Relaxed structures: Zn0.6875Cd0.3125Se/Zn0.5625Cd0.4375Se0.75Te0.25 on Zn0.75Cd0.25Se(001)

Each layer is strained to the substrate's lattice, and an alloy is one quasirandom cell.

Bulk Zn0.5625Cd0.4375Se0.75Te0.25, strained in its (001) plane (7 Cd, 12 Se, 4 Te and 9 Zn atoms), relaxed in r2SCAN+rVV10:
32
Lattice="8.1515 0 0 0 8.1515 0 0 0 12.3855" pbc="T T T"
Cd 0.033 4.164 0.727
Zn 0.102 8.111 0.688
Cd 3.911 0.013 0.8
Cd 4.025 4.087 0.905
Te 6.226 8.062 2.282
Se 6.168 4.184 2.408
Se 1.853 8.143 2.43
Se 1.958 4.062 2.54
Zn 1.889 2 3.895
Zn 1.903 6.131 3.869
Zn 6.252 6.068 3.932
Cd 6.233 2.091 3.959
Te 4.068 6.172 5.319
Te 3.959 1.962 5.491
Se 0.014 6.098 5.451
Se 0.111 2.038 5.6
Zn 0.027 4.109 6.917
Zn 0.011 8.104 6.907
Zn 4.074 8.071 7.078
Cd 4.081 4.14 7.177
Se 1.992 8.043 8.383
Se 6.168 8.064 8.377
Se 1.855 4.163 8.526
Se 6.316 4.157 8.528
Zn 1.906 6.145 9.911
Zn 6.273 6.165 9.937
Cd 2.01 1.987 9.978
Cd 6.179 1.982 10.027
Te 4.067 6.092 11.349
Se 0.039 6.241 11.478
Se 4.071 2.077 11.588
Se 0.044 1.952 11.709

A superlattice of the two layers (17 Cd, 41 Se, 7 Te and 31 Zn atoms), relaxed in r2SCAN:
96
Lattice="8.1515 0 0 0 8.1515 0 0 0 36.0539" pbc="T T T"
Zn 0.019 8.118 0.703
Zn 0.029 4.099 0.769
Zn 4.045 4.106 0.895
Cd 4.083 8.116 0.923
Se 6.144 4.095 2.211
Se 2.003 4.104 2.26
Se 1.873 8.128 2.297
Se 6.296 8.134 2.284
Zn 1.982 2.04 3.61
Zn 6.176 2.05 3.605
Zn 1.985 6.116 3.673
Zn 6.183 6.104 3.667
Se 4.077 1.94 4.89
Se 4.074 6.219 4.957
Se 0.005 2.055 5.061
Se 0.019 6.102 5.129
Zn 4.053 0.033 6.428
Cd 4.038 4.054 6.446
Zn 0.024 0.03 6.468
Zn 0.024 4.051 6.472
Se 6.104 0.009 7.785
Se 2.048 0.117 7.895
Se 6.217 4.074 7.88
Se 1.921 3.974 7.992
Zn 1.993 2.032 9.471
Cd 6.154 2.016 9.479
Cd 2.002 6.145 9.46
Cd 6.168 6.143 9.464
Se 3.969 2.15 10.921
Se 4.088 5.998 11.037
Se 0.103 2.009 11.057
Se 0.006 6.137 11.17
Zn 0.025 0.027 12.517
Cd 4.078 0.034 12.457
Zn 0.012 4.045 12.46
Zn 4.072 4.041 12.488
Se 6.133 4.044 13.879
Se 2.028 4.056 13.865
Se 1.96 0.014 13.984
Se 6.214 0.02 13.973
Zn 6.145 2.049 15.344
Zn 2.02 2.069 15.308
Zn 2.027 6.078 15.256
Zn 6.148 6.092 15.291
Se 4.061 6.072 16.602
Se 0.03 1.981 16.737
Se 4.063 2.084 16.657
Se 0.04 6.164 16.689
Zn 0.096 8.135 18.149
Cd 3.92 8.137 18.225
Cd 0.027 4.091 18.295
Cd 4.027 4.101 18.358
Te 6.219 8.07 19.741
Se 1.865 0.002 19.877
Se 6.134 4.175 19.915
Se 1.991 4.052 20.036
Zn 1.9 6.141 21.33
Zn 1.906 1.987 21.379
Cd 6.206 2.075 21.45
Zn 6.249 6.081 21.404
Te 4.063 6.185 22.789
Se 0.015 6.1 22.919
Te 3.948 1.961 22.995
Se 0.105 2.04 23.064
Zn 0.025 4.109 24.395
Zn 0.01 8.108 24.374
Zn 4.065 8.066 24.565
Cd 4.073 4.159 24.653
Se 6.166 8.066 25.845
Se 1.982 8.043 25.861
Se 1.849 4.162 26.01
Se 6.31 4.153 26.002
Zn 1.898 6.148 27.391
Zn 6.266 6.167 27.397
Cd 2.008 1.981 27.463
Cd 6.17 1.975 27.507
Te 4.064 6.1 28.818
Se 0.027 6.261 28.947
Se 4.067 2.074 29.075
Se 0.036 1.925 29.189
Cd 0.025 4.164 30.537
Zn 0.086 8.102 30.592
Cd 3.909 0.008 30.672
Cd 4.023 4.097 30.764
Se 6.182 4.194 32.236
Te 6.209 8.037 32.187
Se 1.859 8.137 32.318
Se 1.931 4.073 32.36
Zn 1.878 2.028 33.737
Zn 1.895 6.105 33.745
Cd 6.255 2.113 33.794
Zn 6.252 6.027 33.826
Te 4.058 6.026 35.203
Te 3.96 2.117 35.293
Se 0.018 6.088 35.344
Se 0.114 2.048 35.455
